Relaxed structures from a DFT study of these cases:
- the reaction In* + F* + SiBr4(g) → InBr* + SiFBr3(g) at a top In atom (originally bonded to 3 O and 3 F) on fluorinated bixbyite In2O3(111), with 3.4 F per nm²
- gaseous InF2Br
- the reaction In* + 3 F* + HBr(g) → In vacancy + InF2Br(g) + HF(g) at a top In atom (originally bonded to 3 O and 3 F) on fluorinated bixbyite In2O3(111), with 3.4 F per nm²
- the reaction In* + 3 F* → In vacancy + InF3(g) at a top In atom (originally bonded to 3 O and 3 F) on fluorinated bixbyite In2O3(111), with 3.4 F per nm²
- the reaction InBr* + 2 F* → In vacancy + InF2Br(g) at a top In atom (originally bonded to 3 O and 3 F) on fluorinated bixbyite In2O3(111), with 3.4 F per nm²
- the reaction In* + F* + HBr(g) → InBr* + HF(g) at a top In atom (originally bonded to 3 O and 3 F) on fluorinated bixbyite In2O3(111), with 3.4 F per nm²
- the reaction In* + 3 F* + SiBr4(g) → In vacancy + InF2Br(g) + SiFBr3(g) at a top In atom (originally bonded to 3 O and 3 F) on fluorinated bixbyite In2O3(111), with 3.4 F per nm²
- a top In atom (originally bonded to 3 O and 3 F) carrying 1 Br (the surface has 1 F fewer) on fluorinated bixbyite In2O3(111), with 3.4 F per nm²

They can include metastable forms and reference structures, such as a clean host or a free molecule. Learned potentials proposed many of the starting structures, and made any amorphous part.

A slab (12 F, 48 In and 66 O atoms), relaxed in r2SCAN+rVV10 with the first 43 atoms held:
126
Lattice="14.3236 0 0 -7.1618 12.4046 0 0 0 27.5" pbc="T T F"
F 4.151 0.143 6.001
F 12.12 3.526 6
F 5.206 8.733 6
F -0.077 6.39 6.285
F 1.662 9.144 6.285
F -1.592 9.274 6.285
O 3.451 6.006 6.653
O -3.689 6.41 6.653
O 0.23 12.391 6.653
O 8.844 3.03 6.839
O 5.36 3.228 6.839
O 7.274 6.145 6.839
O 10.521 0.148 6.889
O 2.026 3.216 6.889
O 8.93 9.039 6.889
In -1.907 5.341 7.19
In 3.485 8.084 7.189
In -1.586 11.382 7.19
In 3.672 1.929 7.34
In 7.034 1.99 7.258
In 10.812 2.217 7.339
In 9.079 5.097 7.258
In 5.366 5.315 7.258
In 6.993 8.256 7.339
In -0.003 8.269 7.433
In 1.715 5.209 7.535
In -3.512 8.311 7.535
In 1.789 11.287 7.535
In 0.351 2.24 7.654
In -5.401 10.977 7.653
In 5.042 11.591 7.654
O 1.878 0.639 7.798
O 12.827 1.309 7.797
O 6.772 10.455 7.797
O -0.246 4.362 8.107
O 3.502 10.012 8.106
O -3.265 10.432 8.107
O 5.278 0.785 8.201
O 11.001 4.179 8.202
O 5.2 7.438 8.201
O -1.668 7.31 8.318
O 1.661 7.307 8.317
O -0.001 10.191 8.318
O 7.312 2.246 9.329
O 5.448 4.946 9.329
O 8.719 5.21 9.329
O 10.554 1.845 9.535
O 3.48 2.339 9.536
O 7.444 8.218 9.535
O 1.934 4.873 9.707
O -3.912 8.29 9.707
O 1.97 11.644 9.707
O 0.293 2.021 9.833
O -5.561 11.137 9.833
O 5.26 11.649 9.833
In 2.06 0.867 10.153
In 5.42 1.286 10.209
In 12.538 1.351 10.154
In 10.496 4.052 10.209
In 5.562 7.064 10.209
In 6.88 10.184 10.153
In 0 4.138 10.312
In -3.582 10.332 10.312
In 3.574 10.337 10.312
In 7.159 4.134 10.368
In 8.758 1.205 10.465
In 3.823 4.215 10.465
In 1.782 6.921 10.471
In 8.897 6.983 10.465
In -2.063 7.397 10.471
In 0.273 10.489 10.471
O -0.296 6.249 10.789
O 1.893 9.025 10.789
O -1.605 9.533 10.789
O -1.926 3.396 10.932
O 5.18 9.039 10.931
O -3.261 12.372 10.931
O 6.878 0.046 11.127
O 10.841 5.935 11.127
O 3.759 6.422 11.126
O 5.598 3.041 11.38
O 8.887 3.328 11.38
O 6.994 6.033 11.38
O 1.662 0.966 12.297
O 12.651 0.958 12.296
O 7.163 10.479 12.296
O 9.125 0.846 12.465
O 0.255 3.93 12.516
O 3.329 4.076 12.465
O 9.024 7.48 12.465
O -3.889 10.216 12.516
O 3.626 10.661 12.515
O 1.487 6.97 12.826
O -1.873 7.628 12.827
O 0.378 10.209 12.826
In -0.353 6.032 12.974
In 2.11 9.085 12.974
In -1.765 9.691 12.974
In -1.705 3.058 13.1
In 5.361 9.399 13.099
In -3.663 12.35 13.099
In 14.321 -0.001 13.162
In 7.333 0.01 13.323
In 3.5 6.046 13.323
In 10.644 6.347 13.323
In 10.841 0.183 13.443
In 1.897 2.922 13.443
In 8.741 9.298 13.443
In 8.96 2.958 13.461
In 5.24 3.163 13.461
In 7.278 6.282 13.461
O -2.023 5.055 13.746
O 3.791 8.126 13.746
O -1.775 11.627 13.746
O 7.055 2.114 13.873
O 8.961 5.054 13.873
O 5.463 5.234 13.873
O 3.668 1.841 14.005
O 10.891 2.257 14.006
O 6.919 8.305 14.006
F 0.052 1.885 14.324
F -5.561 11.411 14.324
F 5.498 11.51 14.324
F 2.175 4.752 14.639
F -4.139 8.143 14.639
F 1.955 11.913 14.639

A slab (1 Br, 11 F, 48 In and 66 O atoms), relaxed in r2SCAN+rVV10 with the first 43 atoms held:
126
Lattice="14.3236 0 0 -7.1618 12.4046 0 0 0 27.5" pbc="T T F"
F 4.151 0.143 6.001
F 12.12 3.526 6
F 5.206 8.733 6
F -0.077 6.39 6.285
F 1.662 9.144 6.285
F -1.592 9.274 6.285
O 3.451 6.006 6.653
O -3.689 6.41 6.653
O 0.23 12.391 6.653
O 8.844 3.03 6.839
O 5.36 3.228 6.839
O 7.274 6.145 6.839
O 10.521 0.148 6.889
O 2.026 3.216 6.889
O 8.93 9.039 6.889
In -1.907 5.341 7.19
In 3.485 8.084 7.189
In -1.586 11.382 7.19
In 3.672 1.929 7.34
In 7.034 1.99 7.258
In 10.812 2.217 7.339
In 9.079 5.097 7.258
In 5.366 5.315 7.258
In 6.993 8.256 7.339
In -0.003 8.269 7.433
In 1.715 5.209 7.535
In -3.512 8.311 7.535
In 1.789 11.287 7.535
In 0.351 2.24 7.654
In -5.401 10.977 7.653
In 5.042 11.591 7.654
O 1.878 0.639 7.798
O 12.827 1.309 7.797
O 6.772 10.455 7.797
O -0.246 4.362 8.107
O 3.502 10.012 8.106
O -3.265 10.432 8.107
O 5.278 0.785 8.201
O 11.001 4.179 8.202
O 5.2 7.438 8.201
O -1.668 7.31 8.318
O 1.661 7.307 8.317
O -0.001 10.191 8.318
O 7.311 2.246 9.328
O 5.448 4.947 9.327
O 8.719 5.21 9.327
O 10.557 1.842 9.54
O 3.478 2.341 9.533
O 7.443 8.222 9.539
O 1.934 4.873 9.705
O -3.912 8.288 9.703
O 1.971 11.646 9.709
O 0.289 2.018 9.835
O -5.563 11.137 9.836
O 5.264 11.648 9.837
In 2.06 0.868 10.15
In 5.417 1.287 10.208
In 12.539 1.344 10.172
In 10.498 4.048 10.209
In 5.564 7.063 10.206
In 6.882 10.187 10.165
In -0.001 4.137 10.311
In -3.579 10.331 10.308
In 3.577 10.344 10.32
In 7.158 4.134 10.363
In 8.755 1.206 10.462
In 3.822 4.216 10.46
In 1.782 6.923 10.469
In 8.899 6.982 10.46
In -2.063 7.396 10.468
In 0.274 10.489 10.471
O -0.297 6.249 10.782
O 1.902 9.028 10.789
O -1.602 9.531 10.782
O -1.927 3.384 10.94
O 5.183 9.037 10.937
O -3.264 12.373 10.931
O 6.872 0.046 11.124
O 10.846 5.929 11.124
O 3.76 6.424 11.123
O 5.595 3.044 11.376
O 8.882 3.33 11.375
O 6.996 6.032 11.377
O 12.654 0.939 12.334
O 1.667 0.978 12.292
O 7.15 10.494 12.324
O 9.106 0.85 12.464
O 0.256 3.94 12.506
O 3.328 4.081 12.46
O 9.035 7.479 12.457
O -3.883 10.205 12.497
O 3.644 10.672 12.534
O 1.485 6.974 12.817
O -1.872 7.626 12.821
O 0.375 10.208 12.817
In -0.352 6.033 12.969
In 2.108 9.088 12.972
In -1.765 9.688 12.967
In -1.706 3.063 13.107
In 5.36 9.351 13.099
In -3.661 12.349 13.1
In 0.033 0.023 13.184
In 7.31 0.018 13.323
In 3.496 6.044 13.319
In 10.649 6.347 13.319
In 1.899 2.935 13.444
In 8.751 9.294 13.436
In 10.789 0.205 13.475
In 8.942 2.974 13.456
In 5.234 3.169 13.457
In 7.282 6.272 13.458
O -1.783 11.62 13.749
O -2.019 5.059 13.752
O 3.779 8.114 13.751
O 7.044 2.125 13.871
O 8.963 5.061 13.877
O 5.46 5.237 13.871
O 3.668 1.845 14.002
O 10.869 2.29 13.991
O 6.936 8.285 14
F 0.086 1.943 14.331
F -5.471 11.425 14.309
F 2.178 4.764 14.638
F -4.135 8.147 14.636
F 1.868 11.939 14.652
Br 5.505 11.484 15.141

A slab (9 F, 47 In and 66 O atoms), relaxed in r2SCAN+rVV10 with the first 43 atoms held:
122
Lattice="14.3236 0 0 -7.1618 12.4046 0 0 0 27.5" pbc="T T F"
F 4.151 0.143 6.001
F 12.12 3.526 6
F 5.206 8.733 6
F -0.077 6.39 6.285
F 1.662 9.144 6.285
F -1.592 9.274 6.285
O 3.451 6.006 6.653
O -3.689 6.41 6.653
O 0.23 12.391 6.653
O 8.844 3.03 6.839
O 5.36 3.228 6.839
O 7.274 6.145 6.839
O 10.521 0.148 6.889
O 2.026 3.216 6.889
O 8.93 9.039 6.889
In -1.907 5.341 7.19
In 3.485 8.084 7.189
In -1.586 11.382 7.19
In 3.672 1.929 7.34
In 7.034 1.99 7.258
In 10.812 2.217 7.339
In 9.079 5.097 7.258
In 5.366 5.315 7.258
In 6.993 8.256 7.339
In -0.003 8.269 7.433
In 1.715 5.209 7.535
In -3.512 8.311 7.535
In 1.789 11.287 7.535
In 0.351 2.24 7.654
In -5.401 10.977 7.653
In 5.042 11.591 7.654
O 1.878 0.639 7.798
O 12.827 1.309 7.797
O 6.772 10.455 7.797
O -0.246 4.362 8.107
O 3.502 10.012 8.106
O -3.265 10.432 8.107
O 5.278 0.785 8.201
O 11.001 4.179 8.202
O 5.2 7.438 8.201
O -1.668 7.31 8.318
O 1.661 7.307 8.317
O -0.001 10.191 8.318
O 7.268 2.279 9.345
O 8.716 5.239 9.347
O 5.436 4.957 9.363
O 10.535 1.843 9.541
O 3.471 2.352 9.567
O 7.459 8.208 9.563
O 1.948 4.889 9.723
O -3.909 8.266 9.714
O 1.964 11.642 9.717
O 0.285 2.021 9.824
O -5.547 11.106 9.806
O 5.236 11.647 9.818
In 6.872 10.212 10.141
In 2.041 0.83 10.182
In 5.381 1.3 10.22
In 12.545 1.337 10.238
In 10.487 4.007 10.198
In 5.614 7.053 10.18
In -0.012 4.134 10.292
In -3.555 10.329 10.278
In 3.571 10.351 10.299
In 8.723 1.216 10.436
In 7.149 4.163 10.392
In -2.055 7.391 10.449
In 1.795 6.931 10.46
In 0.274 10.49 10.468
In 3.791 4.201 10.558
In 8.917 7.006 10.552
O -0.276 6.296 10.789
O 1.916 9.022 10.822
O -1.564 9.478 10.77
O -1.927 3.425 10.939
O 5.108 9.002 10.853
O -3.229 12.328 10.905
O 6.854 0.044 11.102
O 10.838 5.917 11.092
O 3.792 6.409 11.106
O 5.525 3.094 11.425
O 8.861 3.364 11.405
O 7.063 6.093 11.438
O 1.735 0.887 12.244
O 7.093 10.384 12.218
O 12.486 0.985 12.318
O 9.024 0.876 12.44
O 0.329 3.979 12.421
O -3.847 10.102 12.411
O 3.689 10.686 12.594
O 3.224 4.175 12.707
O 9.193 7.489 12.702
O 0.379 10.207 12.816
In -0.321 6.009 12.942
O 1.542 6.957 12.925
O -1.893 7.579 12.917
In -1.76 9.664 12.93
In 2.126 9.121 12.998
In 5.415 9.352 12.964
In -3.75 12.273 13.122
In -1.634 2.936 13.156
In 10.716 6.09 13.212
In 3.671 6.174 13.217
In 7.265 0.009 13.312
In 10.776 0.283 13.327
In 1.798 2.667 13.27
In 8.623 9.469 13.26
In 8.907 2.93 13.484
In 5.182 3.15 13.523
In 7.344 6.3 13.533
O -1.812 11.585 13.73
O -1.944 4.963 13.754
O 3.84 8.182 13.757
O 6.999 2.112 13.903
O 8.981 5.019 13.929
O 5.508 5.25 13.895
O 3.643 1.818 14.024
O 6.938 8.302 14.023
O 10.817 2.291 14.069
F 0.051 2.404 14.471
F -5.072 11.077 14.477
F 1.918 11.915 14.582

A slab (9 F, 47 In and 66 O atoms), relaxed in r2SCAN+rVV10 with the first 43 atoms held:
122
Lattice="14.3236 0 0 -7.1618 12.4046 0 0 0 27.5" pbc="T T F"
F 4.151 0.143 6.001
F 12.12 3.526 6
F 5.206 8.733 6
F -0.077 6.39 6.285
F 1.662 9.144 6.285
F -1.592 9.274 6.285
O 3.451 6.006 6.653
O -3.689 6.41 6.653
O 0.23 12.391 6.653
O 8.844 3.03 6.839
O 5.36 3.228 6.839
O 7.274 6.145 6.839
O 10.521 0.148 6.889
O 2.026 3.216 6.889
O 8.93 9.039 6.889
In -1.907 5.341 7.19
In 3.485 8.084 7.189
In -1.586 11.382 7.19
In 3.672 1.929 7.34
In 7.034 1.99 7.258
In 10.812 2.217 7.339
In 9.079 5.097 7.258
In 5.366 5.315 7.258
In 6.993 8.256 7.339
In -0.003 8.269 7.433
In 1.715 5.209 7.535
In -3.512 8.311 7.535
In 1.789 11.287 7.535
In 0.351 2.24 7.654
In -5.401 10.977 7.653
In 5.042 11.591 7.654
O 1.878 0.639 7.798
O 12.827 1.309 7.797
O 6.772 10.455 7.797
O -0.246 4.362 8.107
O 3.502 10.012 8.106
O -3.265 10.432 8.107
O 5.278 0.785 8.201
O 11.001 4.179 8.202
O 5.2 7.438 8.201
O -1.668 7.31 8.318
O 1.661 7.307 8.317
O -0.001 10.191 8.318
O 8.717 5.214 9.337
O 7.298 2.263 9.353
O 5.443 4.96 9.364
O 10.543 1.843 9.537
O 3.49 2.349 9.579
O 7.471 8.219 9.562
O 1.949 4.883 9.724
O -3.912 8.287 9.737
O 1.936 11.649 9.693
O 0.293 2.018 9.824
O -5.541 11.107 9.824
O 5.229 11.651 9.801
In 6.838 10.22 10.143
In 2.042 0.844 10.165
In 5.432 1.322 10.2
In 10.501 3.988 10.197
In 5.61 7.092 10.201
In 12.541 1.329 10.25
In -0.014 4.133 10.29
In -3.574 10.332 10.28
In 3.551 10.336 10.289
In 7.156 4.153 10.391
In 8.765 1.201 10.488
In 1.787 6.926 10.455
In 8.917 6.972 10.503
In -2.051 7.403 10.455
In 0.258 10.502 10.475
In 3.801 4.216 10.561
O -0.286 6.3 10.791
O 1.849 9.002 10.775
O -1.633 9.52 10.819
O -1.915 3.429 10.939
O 5.136 9.031 10.905
O -3.182 12.314 10.859
O 6.877 0.068 11.144
O 10.855 5.91 11.062
O 3.79 6.421 11.093
O 5.532 3.095 11.431
O 8.876 3.357 11.411
O 7.067 6.083 11.423
O 1.84 0.936 12.25
O 7.09 10.486 12.214
O 12.513 0.992 12.308
O 0.352 3.986 12.412
O 3.511 10.695 12.406
O 9.134 0.867 12.495
O 9.226 7.467 12.615
O 3.263 4.22 12.718
O -3.942 10.271 12.676
O 0.346 10.191 12.804
In -0.306 6.013 12.941
O 1.547 6.961 12.916
O -1.916 7.599 12.921
In 3.62 0.043 12.989
In 2.114 9.13 12.961
In -1.757 9.682 12.981
In 8.546 9.368 13.072
In 5.347 9.597 13.106
In -1.606 2.914 13.164
In 10.736 6.062 13.184
In 3.701 6.235 13.211
In 7.357 0.012 13.339
In 1.842 2.728 13.275
In 10.898 0.187 13.457
In 8.992 2.9 13.492
In 5.256 3.206 13.535
In 7.354 6.301 13.51
O -1.918 4.961 13.742
O 3.836 8.233 13.748
O -1.758 11.626 13.749
O 7.051 2.134 13.898
O 9.004 5.027 13.907
O 5.53 5.29 13.911
O 3.708 1.88 14.047
O 6.94 8.319 13.956
O 10.883 2.276 14.113
F 0.125 2.421 14.479
F 5.031 11.222 14.489
F 1.862 11.864 14.621

A molecule (1 Br, 2 F and 1 In atoms), relaxed in r2SCAN+rVV10:
4
pbc="F F F"
In 0.017 0.07 -0.004
F 0.087 1.244 1.524
F 0.455 0.955 -1.661
Br -0.559 -2.269 0.141

A slab (9 F, 47 In and 66 O atoms), relaxed in r2SCAN+rVV10 with the first 43 atoms held:
122
Lattice="14.3236 0 0 -7.1618 12.4046 0 0 0 27.5" pbc="T T F"
F 4.151 0.143 6.001
F 12.12 3.526 6
F 5.206 8.733 6
F -0.077 6.39 6.285
F 1.662 9.144 6.285
F -1.592 9.274 6.285
O 3.451 6.006 6.653
O -3.689 6.41 6.653
O 0.23 12.391 6.653
O 8.844 3.03 6.839
O 5.36 3.228 6.839
O 7.274 6.145 6.839
O 10.521 0.148 6.889
O 2.026 3.216 6.889
O 8.93 9.039 6.889
In -1.907 5.341 7.19
In 3.485 8.084 7.189
In -1.586 11.382 7.19
In 3.672 1.929 7.34
In 7.034 1.99 7.258
In 10.812 2.217 7.339
In 9.079 5.097 7.258
In 5.366 5.315 7.258
In 6.993 8.256 7.339
In -0.003 8.269 7.433
In 1.715 5.209 7.535
In -3.512 8.311 7.535
In 1.789 11.287 7.535
In 0.351 2.24 7.654
In -5.401 10.977 7.653
In 5.042 11.591 7.654
O 1.878 0.639 7.798
O 12.827 1.309 7.797
O 6.772 10.455 7.797
O -0.246 4.362 8.107
O 3.502 10.012 8.106
O -3.265 10.432 8.107
O 5.278 0.785 8.201
O 11.001 4.179 8.202
O 5.2 7.438 8.201
O -1.668 7.31 8.318
O 1.661 7.307 8.317
O -0.001 10.191 8.318
O 7.299 2.242 9.366
O 5.451 4.959 9.366
O 8.728 5.201 9.366
O 10.531 1.83 9.565
O 3.478 2.366 9.566
O 7.469 8.206 9.565
O 1.954 4.89 9.718
O -3.907 8.264 9.718
O 1.946 11.653 9.718
O 0.309 2.043 9.805
O -5.55 11.112 9.805
O 5.234 11.652 9.805
In 2.045 0.836 10.173
In 5.373 1.328 10.201
In 12.572 1.354 10.173
In 10.482 3.99 10.201
In 5.622 7.084 10.2
In 6.86 10.212 10.173
In -0.008 4.149 10.28
In -3.568 10.334 10.28
In 3.569 10.324 10.28
In 7.159 4.134 10.395
In 1.785 6.923 10.451
In -2.062 7.394 10.451
In 0.27 10.49 10.451
In 8.761 1.182 10.557
In 3.801 4.223 10.557
In 8.915 6.997 10.557
O -0.286 6.302 10.782
O 1.842 9.007 10.782
O -1.564 9.498 10.782
O -1.918 3.451 10.909
O 5.127 9.019 10.909
O -3.217 12.337 10.909
O 6.862 0.072 11.093
O 10.825 5.908 11.093
O 3.79 6.423 11.093
O 5.529 3.095 11.434
O 8.874 3.242 11.434
O 7.075 6.065 11.434
O 1.733 0.932 12.23
O 12.646 1.036 12.23
O 7.099 10.434 12.23
O 0.346 4.005 12.404
O -3.87 10.099 12.404
O 3.516 10.703 12.404
O 9.044 0.7 12.713
O 3.243 4.219 12.713
O 9.191 7.483 12.714
In -0.32 6.028 12.935
O 1.541 6.967 12.902
O -1.902 7.584 12.903
In 2.097 9.115 12.935
In -1.786 9.665 12.935
O 0.354 10.257 12.904
In -1.573 2.966 13.119
In 5.375 9.561 13.119
In -3.81 12.28 13.119
In 7.068 0.085 13.212
In 10.711 6.079 13.212
In 3.699 6.238 13.211
In 11.066 0.224 13.266
In 1.82 2.706 13.266
In 8.592 9.472 13.267
In 8.962 2.874 13.527
In 5.167 3.202 13.527
In 7.349 6.326 13.527
O -1.934 4.975 13.749
O 3.816 8.243 13.749
O -1.89 11.588 13.749
O 6.985 2.133 13.903
O 8.979 4.983 13.903
O 5.514 5.285 13.903
O 3.653 1.835 14.01
O 10.904 2.247 14.01
O 6.921 8.32 14.01
F 0.093 2.47 14.479
F -5.073 11.086 14.479
F 4.972 11.251 14.479

A slab (9 F, 47 In and 66 O atoms), relaxed in r2SCAN+rVV10 with the first 43 atoms held:
122
Lattice="14.3236 0 0 -7.1618 12.4046 0 0 0 27.5" pbc="T T F"
F 4.151 0.143 6.001
F 12.12 3.526 6
F 5.206 8.733 6
F -0.077 6.39 6.285
F 1.662 9.144 6.285
F -1.592 9.274 6.285
O 3.451 6.006 6.653
O -3.689 6.41 6.653
O 0.23 12.391 6.653
O 8.844 3.03 6.839
O 5.36 3.228 6.839
O 7.274 6.145 6.839
O 10.521 0.148 6.889
O 2.026 3.216 6.889
O 8.93 9.039 6.889
In -1.907 5.341 7.19
In 3.485 8.084 7.189
In -1.586 11.382 7.19
In 3.672 1.929 7.34
In 7.034 1.99 7.258
In 10.812 2.217 7.339
In 9.079 5.097 7.258
In 5.366 5.315 7.258
In 6.993 8.256 7.339
In -0.003 8.269 7.433
In 1.715 5.209 7.535
In -3.512 8.311 7.535
In 1.789 11.287 7.535
In 0.351 2.24 7.654
In -5.401 10.977 7.653
In 5.042 11.591 7.654
O 1.878 0.639 7.798
O 12.827 1.309 7.797
O 6.772 10.455 7.797
O -0.246 4.362 8.107
O 3.502 10.012 8.106
O -3.265 10.432 8.107
O 5.278 0.785 8.201
O 11.001 4.179 8.202
O 5.2 7.438 8.201
O -1.668 7.31 8.318
O 1.661 7.307 8.317
O -0.001 10.191 8.318
O 7.304 2.248 9.359
O 5.475 4.968 9.356
O 8.723 5.22 9.363
O 10.506 1.828 9.548
O 3.477 2.368 9.561
O 7.478 8.221 9.565
O 1.947 4.883 9.721
O -3.878 8.264 9.733
O 1.941 11.65 9.718
O 0.294 2.027 9.8
O -5.548 11.137 9.82
O 5.225 11.648 9.8
In 12.55 1.343 10.122
In 2.033 0.865 10.234
In 5.367 1.33 10.199
In 10.432 4.013 10.173
In 5.631 7.102 10.202
In 6.866 10.225 10.174
In -0.01 4.133 10.27
In -3.564 10.339 10.294
In 3.561 10.314 10.276
In 7.164 4.141 10.395
In 8.748 1.178 10.549
In 3.828 4.242 10.504
In 1.768 6.918 10.469
In -2.02 7.365 10.495
In 0.262 10.488 10.452
In 8.929 7.019 10.563
O -1.965 3.458 10.806
O 1.83 9.012 10.778
O -1.563 9.487 10.802
O -0.274 6.224 10.88
O 5.141 9.038 10.912
O -3.24 12.359 10.936
O 6.849 0.068 11.09
O 10.823 5.907 11.107
O 3.796 6.461 11.064
O 5.567 3.086 11.424
O 8.872 3.243 11.435
O 7.089 6.08 11.431
O 12.584 1.05 12.197
O 7.094 10.477 12.233
O 1.768 1.081 12.319
O 0.214 3.762 12.398
O -3.866 10.131 12.423
O 3.508 10.702 12.399
O 3.334 4.262 12.588
O 9.025 0.706 12.702
O 9.199 7.522 12.714
O 1.577 6.965 12.846
In 12.532 3.023 12.916
In 2.087 9.116 12.933
O 0.349 10.264 12.921
O -1.861 7.567 12.955
In -1.79 9.653 12.962
In -0.149 5.834 13.114
In 5.374 9.575 13.115
In 7.06 0.089 13.212
In 10.754 6.149 13.222
In 3.696 6.256 13.204
In -3.799 12.354 13.152
In 11.025 0.214 13.255
In 1.933 2.912 13.331
In 8.595 9.517 13.264
In 8.935 2.909 13.529
In 5.217 3.251 13.514
In 7.371 6.362 13.522
O -1.936 4.949 13.75
O 3.816 8.264 13.749
O -1.896 11.604 13.755
O 6.995 2.142 13.919
O 9.008 5.019 13.892
O 5.533 5.326 13.897
O 10.866 2.249 14.005
O 6.932 8.357 14.008
O 3.701 1.92 14.065
F -5.092 11.16 14.473
F 4.97 11.289 14.472
F 1.286 4.573 14.572

A slab (9 F, 47 In and 66 O atoms), relaxed in r2SCAN+rVV10 with the first 43 atoms held:
122
Lattice="14.3236 0 0 -7.1618 12.4046 0 0 0 27.5" pbc="T T F"
F 4.151 0.143 6.001
F 12.12 3.526 6
F 5.206 8.733 6
F -0.077 6.39 6.285
F 1.662 9.144 6.285
F -1.592 9.274 6.285
O 3.451 6.006 6.653
O -3.689 6.41 6.653
O 0.23 12.391 6.653
O 8.844 3.03 6.839
O 5.36 3.228 6.839
O 7.274 6.145 6.839
O 10.521 0.148 6.889
O 2.026 3.216 6.889
O 8.93 9.039 6.889
In -1.907 5.341 7.19
In 3.485 8.084 7.189
In -1.586 11.382 7.19
In 3.672 1.929 7.34
In 7.034 1.99 7.258
In 10.812 2.217 7.339
In 9.079 5.097 7.258
In 5.366 5.315 7.258
In 6.993 8.256 7.339
In -0.003 8.269 7.433
In 1.715 5.209 7.535
In -3.512 8.311 7.535
In 1.789 11.287 7.535
In 0.351 2.24 7.654
In -5.401 10.977 7.653
In 5.042 11.591 7.654
O 1.878 0.639 7.798
O 12.827 1.309 7.797
O 6.772 10.455 7.797
O -0.246 4.362 8.107
O 3.502 10.012 8.106
O -3.265 10.432 8.107
O 5.278 0.785 8.201
O 11.001 4.179 8.202
O 5.2 7.438 8.201
O -1.668 7.31 8.318
O 1.661 7.307 8.317
O -0.001 10.191 8.318
O 7.307 2.243 9.359
O 5.463 4.965 9.36
O 8.722 5.215 9.361
O 10.516 1.828 9.554
O 3.477 2.364 9.568
O 7.473 8.218 9.562
O 1.951 4.883 9.722
O -3.893 8.266 9.724
O 1.944 11.646 9.719
O 0.3 2.032 9.806
O -5.549 11.134 9.818
O 5.227 11.65 9.803
In 12.558 1.346 10.132
In 2.036 0.86 10.236
In 5.371 1.328 10.201
In 10.442 4.007 10.177
In 5.624 7.094 10.202
In 6.865 10.221 10.173
In 0.006 4.132 10.286
In -3.566 10.339 10.288
In 3.564 10.314 10.278
In 7.163 4.139 10.391
In 3.822 4.23 10.531
In 1.779 6.915 10.459
In -2.043 7.378 10.466
In 0.268 10.485 10.455
In 8.753 1.177 10.552
In 8.918 7.015 10.557
O -1.95 3.464 10.824
O -0.281 6.257 10.831
O 1.839 9.001 10.783
O -1.563 9.488 10.789
O 5.139 9.031 10.908
O -3.232 12.349 10.928
O 6.854 0.068 11.094
O 10.819 5.911 11.099
O 3.792 6.449 11.08
O 5.57 3.089 11.421
O 8.875 3.244 11.433
O 7.084 6.078 11.429
O 12.62 1.06 12.208
O 7.094 10.467 12.23
O 1.754 1.034 12.317
O 0.242 3.86 12.439
O -3.861 10.115 12.415
O 3.517 10.696 12.403
O 3.312 4.239 12.625
O 9.044 0.697 12.699
O 9.188 7.518 12.709
In -1.742 3.035 12.943
O 1.55 6.938 12.891
O -1.874 7.567 12.926
In 2.095 9.101 12.936
In -1.779 9.651 12.947
O 0.363 10.252 12.898
In -0.269 5.943 13.013
In 5.374 9.567 13.115
In -3.779 12.317 13.138
In 7.072 0.083 13.215
In 10.713 6.132 13.215
In 3.695 6.231 13.214
In 11.05 0.218 13.25
In 8.593 9.511 13.266
In 1.941 2.823 13.369
In 8.951 2.899 13.526
In 5.23 3.231 13.516
In 7.356 6.356 13.523
O -1.968 4.97 13.747
O 3.817 8.242 13.742
O -1.871 11.572 13.76
O 7.019 2.132 13.917
O 8.987 5.011 13.892
O 5.535 5.308 13.897
O 3.778 1.839 13.997
O 10.888 2.254 13.993
O 6.927 8.35 14.009
F -5.076 11.132 14.474
F 4.984 11.283 14.468
F 1.327 3.938 14.931
